Relaxed structures: amorphous Si20Ge7S73

A learned potential made each cell by melting and quenching, and set its density. DFT then relaxed only the atoms.

A cell of the glass (Ge6S59Si16), relaxed in r2SCAN-D3:
81
Lattice="13.7248 0 0 0 13.7248 0 0 0 13.7248" pbc="T T T"
Ge 4.991 8.932 0.124
S 12.185 12.149 0.191
S 1.595 13.01 0.203
S 4.546 11.094 0.502
Si 0.372 11.235 0.509
S 6.401 11.955 0.502
S 9.538 10.169 0.739
S 13.467 7.138 0.937
S 3.448 7.508 0.903
S 6.873 8.145 1.042
S 12.659 8.867 1.686
S 12.985 2.607 1.777
S 0.761 3.869 2.346
S 4.735 1.014 2.448
S 0.45 10.15 2.351
S 7.084 11.961 2.45
Ge 13.281 5.753 2.712
S 11.124 5.186 3.006
S 8.263 1.31 3.17
S 7.41 4.785 3.183
Si 6.496 0.145 3.266
S 12.089 1.815 3.48
S 2.987 12.086 3.663
S 4.681 9.142 4.196
Si 3.989 0.147 4.262
Si 7.921 3.074 4.35
Si 11.391 3.62 4.427
S 0.267 6.942 4.444
S 4.074 5.58 4.465
Si 6.105 5.085 4.864
S 2.663 1.571 5.116
Si 3.386 10.581 5.103
S 5.824 13.453 5.267
S 9.651 3.293 5.598
Ge 4.612 7.419 5.638
S 1.486 9.753 5.557
S 6.315 3.139 5.745
S 12.858 4.044 5.933
Si 12.728 6.179 5.988
S 6.689 6.738 6.089
S 10.721 6.923 6.061
S 4.169 11.019 7.053
S 8.212 11.31 7.098
Ge 2.469 0.985 7.257
S 1.169 12.913 7.38
Ge 2.545 9.511 7.479
S 3.497 7.504 7.59
S 13.509 6.961 7.828
Ge 11.435 7.78 7.989
S 9.1 9.742 8.036
S 11.213 9.991 8.009
S 4.428 0.889 8.305
S 8.993 0.503 8.435
S 1.668 2.727 8.352
S 7.644 12.581 8.577
S 7.761 1.992 9.05
S 1.128 9.944 9.111
Si 1.418 12.077 9.325
Si 3.553 2.527 9.352
S 4.705 4.311 9.35
S 10.323 6.806 9.696
S 3.142 12.345 10.601
S 13.666 12.714 10.7
S 8.171 2.437 11.027
Si 10.011 8.127 11.334
Si 3.936 4.32 11.352
S 8.109 9.134 11.406
S 3.313 2.289 11.468
S 2.337 5.74 11.613
S 11.641 9.505 11.551
S 9.797 12.315 11.585
S 4.726 8.359 11.715
Si 1.544 12.096 12.001
S 7.517 0.884 12.243
S 1.183 10.079 12.65
Si 3.885 6.669 12.719
S 5.273 5.021 12.825
Si 10.765 10.92 12.898
S 9.215 0.063 12.977
S 9.755 6.946 13.104
Si 8.461 8.627 13.448

A cell of the glass (Ge5S58Si16), relaxed in r2SCAN-D3:
79
Lattice="13.612 0 0 0 13.612 0 0 0 13.612" pbc="T T T"
S 10.802 1.952 0.031
S 5.022 8.862 0.034
S 5.555 3.077 0.231
S 11.923 5.585 0.191
S 8.216 5.814 0.155
S 9.783 11.634 0.182
S 7.03 9.279 0.46
S 12.586 1.982 1.011
S 13.338 6.773 1.103
Si 4.172 4.227 1.382
Ge 10.07 6.132 1.355
S 9.483 1.79 1.661
S 12.505 0.12 1.952
S 5.05 6.017 2.148
S 10.121 8.108 2.368
S 2.163 9.89 2.628
S 4.496 12.657 2.944
Si 10.791 0.795 3.063
S 3.441 3.161 3.081
S 6.571 4.931 3.053
S 10.001 4.924 3.244
S 6.664 1.518 3.895
S 12.454 10.526 3.862
Si 3.364 11.132 3.911
Ge 5.39 3.353 4.132
Si 9.937 6.863 4.1
S 9.724 12.845 4.061
Si 0.89 10.207 4.317
Si 5.321 0.061 4.65
S 11.352 2.03 4.724
S 4.614 9.711 4.901
S 1.815 11.939 5.135
S 8.243 7.314 5.333
S 11.487 7.205 5.533
S 3.625 0.881 5.67
S 0.989 8.582 5.709
Ge 10.61 0.253 5.842
S 6.53 12.479 5.935
Ge 11.935 10.67 6.036
S 5.296 3.951 6.255
Si 9.833 8.068 6.539
S 9.805 10.21 6.471
Si 5.286 10.85 6.553
S 12.271 12.734 6.809
Si 4.339 2.257 7.124
S 9.636 4.343 7.16
S 13.519 9.548 7.187
S 9.035 0.759 7.348
S 6.415 9.545 7.776
S 3.765 11.434 7.959
S 2.612 2.886 8.211
Ge 10.03 2.476 8.328
S 12.264 2.202 8.514
S 9.715 7.63 8.617
S 5.508 1.485 8.73
Si 10.281 5.576 8.759
S 12.432 5.548 8.955
Si 4.92 10.169 9.195
Si 4.002 2.568 9.791
S 12.607 3.704 9.876
S 3.85 8.563 10.136
S 9.072 2.833 10.312
S 9.391 11.017 10.348
S 4.719 4.39 10.644
S 9.325 4.894 10.557
S 5.844 10.985 10.926
S 9.265 13.014 10.986
S 6.868 7.496 11.135
S 3.241 1.622 11.533
Si 5.39 8.992 11.55
S 12.447 10.507 11.778
Si 10.345 10.351 12.147
Si 4.038 3.409 12.395
S 10.051 8.264 12.434
S 8.347 12.756 12.766
Si 8.019 7.754 12.89
S 0.502 8.125 13.395
S 2.634 4.538 13.562
S 13.319 10.03 13.597

A cell of the glass (Ge6S59Si16), relaxed in r2SCAN-D3:
81
Lattice="13.7248 0 0 0 13.7248 0 0 0 13.7248" pbc="T T T"
S 5.515 5.191 0.154
S 11.394 7.596 0.441
Si 2.021 3.877 0.972
S 4.823 9.036 1.204
S 0.061 3.105 1.279
S 12.743 8.983 1.363
S 6.356 2.285 1.596
Si 12.498 4.766 1.656
S 10.549 3.929 1.938
S 6.545 8.189 2.034
Ge 5.167 4.151 2.123
S 11.7 10.211 2.53
S 1.917 10.249 2.615
S 3.021 4.068 2.846
S 9.334 7.017 2.981
Si 3.827 9.416 3.031
S 2.692 0.052 3.052
S 7.495 1.622 3.151
Si 10.6 5.371 3.508
S 12.686 5.856 3.472
S 6.59 13.583 3.691
S 6.261 5.04 3.84
Si 5.827 7.124 3.789
Si 2.697 11.797 3.877
S 3.757 7.534 4.051
S 4.622 10.959 4.27
S 11.719 9.572 4.57
S 13.586 1.503 4.823
Si 1.711 0.448 4.904
Ge 8.968 7.736 5.034
S 9.808 9.811 5.241
S 5.558 0.352 5.394
S 9.918 4.596 5.366
S 6.795 7.863 5.555
S 1.515 12.156 5.602
S 2.728 1.718 6.293
S 10.19 6.398 6.365
Si 0.717 2.338 6.599
S 6.363 12.754 6.834
S 0.383 4.404 6.958
S 4.638 12.264 7.809
S 13.609 1.533 8.392
Si 13.071 3.569 8.644
S 10.971 3.873 8.596
S 5.854 1.908 8.663
S 2.486 8.773 8.746
S 6.189 9.507 9.14
Ge 5.055 13.683 9.483
S 0.498 11.977 9.716
S 7.582 6.264 9.849
S 9.187 0.957 9.897
S 1.476 7.614 10.067
Ge 4.193 9.32 10.102
Si 4.985 2.475 10.531
S 13.567 4.426 10.542
Ge 11.384 4.896 10.523
S 10.985 7.075 10.479
Si 6.67 8.031 10.604
S 3.488 0.947 10.713
S 4.139 4.425 10.694
S 6.508 12.706 10.875
S 11.066 11.603 11.212
Si 9.031 6.869 11.298
Si 1.421 10.847 11.276
S 3.536 11.092 11.3
Si 7.668 0.687 11.394
Si 12.988 12.516 11.383
S 4.77 7.73 11.528
Ge 10.397 13.706 11.477
S 0.662 8.878 11.58
S 12.444 0.833 11.72
S 9.919 3.945 11.938
S 6.575 2.422 11.966
S 8.199 8.7 11.956
Si 3.828 4.427 12.812
S 9.165 5.56 12.976
S 0.53 11.799 12.956
S 8.875 0.181 13.09
S 2.145 5.593 13.42
S 3.18 2.511 13.537
S 12.676 6.085 13.679

A cell of the glass (Ge6S59Si16), relaxed in r2SCAN-D3:
81
Lattice="13.7248 0 0 0 13.7248 0 0 0 13.7248" pbc="T T T"
Si 9.217 10.115 0.069
S 7.883 2.081 0.525
S 4.849 9.548 0.636
Ge 5.786 2.726 0.936
S 8.214 8.529 1.046
S 9.855 11.805 1.217
S 5.663 4.91 1.326
S 12.143 0.851 1.57
S 5.562 11.142 1.795
S 5.219 1.157 2.426
S 1.871 13.186 2.406
S 1.629 2.777 2.719
Ge 0.283 0.979 2.758
Ge 3.126 1.169 3.169
Si 10.454 11.361 3.224
S 8.256 5.946 3.349
Si 6.194 5.326 3.36
S 5.969 10.386 3.635
S 12.559 11.323 3.64
S 9.462 9.559 3.758
S 4.894 6.892 4.015
S 9.957 13.13 4.299
S 4.22 10.695 4.746
S 13.207 0.943 4.849
S 5.758 3.843 4.798
Si 11.992 12.924 4.941
S 3.316 1.106 5.423
S 8.727 6.07 5.366
Si 4.603 5.475 5.568
S 5.096 0.113 5.688
Si 9.544 9.333 5.874
S 9.954 2.511 6.097
S 2.616 4.914 6.055
S 8.054 7.829 6.234
S 4.74 11.914 6.306
S 11.521 9.05 6.618
S 8.948 11.009 7.049
S 12.19 12.589 7.045
S 8.541 1.409 7.111
S 5.241 6.198 7.471
S 11.175 3.21 7.589
Si 11.016 10.891 7.589
S 7.249 2.829 7.877
Si 3.389 5.32 8.008
S 10.243 4.9 8.397
S 0.637 9.781 8.449
S 2.06 6.486 9.2
S 3.572 3.61 9.269
Ge 8.583 3.794 9.405
S 2.015 12.948 9.622
S 11.209 10.91 9.713
S 0.109 3.539 9.875
Si 1.714 10.857 9.948
S 8.855 8.294 10.044
Si 12.933 9.664 10.043
S 5.658 13.706 10.096
Si 1.924 4.607 10.19
S 7.024 5.089 10.313
S 3.743 10.24 10.255
S 12.333 7.626 10.377
S 10.851 1.282 10.497
Ge 3.921 12.436 10.667
S 9.153 2.422 11.054
Si 7.969 6.753 11.226
Si 10.476 7.954 11.397
S 0.402 10.479 11.603
Si 0.321 3.311 11.978
S 6.149 7.438 12.154
S 11.075 0.287 12.274
Ge 5.581 0.527 12.284
S 1.907 4.701 12.317
S 9.705 6.198 12.343
S 7.661 10.745 12.464
S 0.783 1.316 12.599
S 4.832 2.587 12.656
S 11.006 9.467 12.831
S 4.008 12.784 12.862
S 12.237 3.605 13.046
Si 12.523 1.508 13.314
Si 6.695 9.074 13.398
S 7.418 0.193 13.557

A cell of the glass (Ge5S58Si16), relaxed in r2SCAN-D3:
79
Lattice="13.612 0 0 0 13.612 0 0 0 13.612" pbc="T T T"
Si 6.585 9.485 0.077
S 3.085 12.172 0.07
Si 12.246 0.047 0.193
S 1.841 1.965 0.213
S 6.699 11.602 0.347
S 11.604 9.408 0.441
Ge 8.512 4.49 0.512
S 10.364 12.824 0.701
Si 3.325 0.557 0.816
S 4.751 8.707 0.835
S 2.071 5.438 1.012
S 10.508 5.234 1.132
S 8.32 8.867 1.14
S 3.837 4.952 1.83
S 1.798 7.325 1.885
S 13.376 13.432 2.01
Si 1.147 1.432 2.174
S 10.653 1.897 2.488
S 7.889 3.925 2.595
Si 10.02 3.91 2.762
S 3.005 0.671 2.93
S 4.963 8.833 2.887
S 0.395 3.042 3.351
S 4.581 10.772 3.526
S 1.734 6.471 3.767
S 3.567 5.621 3.894
Si 12.031 2.462 3.988
S 6.372 11.535 4.07
S 11.096 4.337 4.545
S 9.676 9.587 4.877
S 11.912 0.828 5.322
S 7.318 7.139 5.267
S 9.335 7.676 5.51
S 7.864 0.491 5.976
S 6.518 10.766 6.042
S 10.094 10.852 6.452
Ge 8.19 12.034 6.779
S 1.522 1.371 7.008
Ge 12.922 1.379 7.233
S 2.279 5.033 7.209
Si 6.571 6.681 7.223
S 9.019 1.586 7.281
S 5.753 4.703 7.332
S 3.713 12.371 7.626
S 4.776 7.755 7.695
S 11.913 3.273 7.817
S 0.189 11.902 7.772
Si 4.066 5.776 8.095
Si 1.83 13.199 8.168
S 8.221 6.873 8.588
S 12.464 13.264 8.609
S 5.254 1.556 9.032
S 8.032 12.237 8.985
Ge 8.419 0.8 9.305
Si 1.624 5.006 9.25
S 13.389 6.091 9.375
Si 12.7 4.078 9.647
Ge 4.207 13.258 9.628
S 7.334 5.73 10.108
S 0.936 3.185 10.169
S 3.441 5.646 10.154
S 2.102 13.556 10.264
S 6.748 1.841 10.398
S 10.267 0.726 10.602
S 11.04 4.284 10.981
S 5.432 11.997 10.974
S 6.565 8.771 11.653
Si 7.66 6.934 11.824
S 9.603 10.618 11.785
Si 10.534 2.411 11.868
S 9.762 7.194 11.993
S 12.888 12.22 12.341
S 8.676 2.6 12.894
S 12.313 2.028 12.995
Si 5.054 12.557 12.989
Si 9.74 8.979 13.144
Si 11.148 11.271 13.082
S 6.829 5.738 13.383
S 5.229 0.998 13.585

A cell of the glass (Ge6S58Si16), relaxed in r2SCAN-D3:
80
Lattice="13.6665 0 0 0 13.6665 0 0 0 13.6665" pbc="T T T"
S 9.813 12.469 0.189
S 12.504 3.713 0.601
S 6.038 2.956 0.733
S 3.375 0.224 0.805
Ge 5.512 0.832 1.164
S 4.139 10.391 1.177
S 9.089 8.581 1.475
Si 9.698 6.548 1.704
S 12.051 10.615 2.107
Si 10.492 12.039 2.197
S 11.707 6.852 2.299
Ge 12.779 4.924 2.441
S 1.231 5.62 2.513
S 8.261 5.479 2.887
S 11.197 0.268 2.971
S 6.102 0.437 3.31
S 8.804 11.401 3.387
S 4.195 4.15 3.475
Si 9.076 9.287 3.504
S 4.523 6.151 3.559
S 0.808 12.94 3.575
S 6.785 2.225 4.026
S 11.91 3.745 4.105
Si 12.159 10.112 4.18
S 7.354 8.39 4.446
S 0.478 9.337 4.357
S 3.718 11.158 4.454
Si 12.58 13.301 4.486
Si 1.512 5.708 4.637
S 8.258 6.54 4.674
S 10.696 8.703 4.788
Ge 1.533 11.248 4.825
S 5.226 3.155 4.972
S 3.255 6.857 5.082
S 1.484 3.732 5.465
S 11.843 11.667 5.602
S 9.561 2.074 5.658
S 13.488 6.476 5.698
Si 13.137 4.37 5.757
S 13.153 1.037 5.982
Si 3.773 11.761 6.507
S 7.893 12.664 6.638
Ge 11.358 1.907 6.949
S 4.496 0.054 6.974
S 1.714 11.564 7.03
Ge 8.632 0.965 7.338
S 5.285 10.619 7.499
S 12.169 3.89 7.581
Si 6.098 12.566 7.777
S 7.013 2.252 8.164
S 10.453 0.786 8.641
S 12.629 7.601 9.363
S 7.131 7.92 9.432
S 3.652 8.363 9.623
S 7.662 9.918 9.84
S 6.529 12.854 9.855
Si 6.672 1.289 10.034
S 9.674 9.977 10.004
S 0.311 8.964 10.184
S 5.11 5.547 10.64
S 1.449 5.716 10.661
Si 5.397 7.652 10.656
Si 2.003 7.759 10.837
S 4.901 2.151 10.869
Si 13.039 6.219 10.931
S 11.753 4.522 11.024
S 8.138 1.739 11.525
S 6.874 5.122 11.685
S 3.671 11.388 11.792
S 10.352 9.686 11.967
Ge 6.44 2.997 12.227
S 5.767 8.547 12.539
S 11.138 11.453 12.608
S 12.706 7.04 12.87
S 2.268 8.242 12.905
Si 3.923 9.568 12.898
Si 11.615 5.225 13.044
S 9.54 5.533 13.497
S 6.364 12.876 13.579
Si 4.342 12.174 13.661
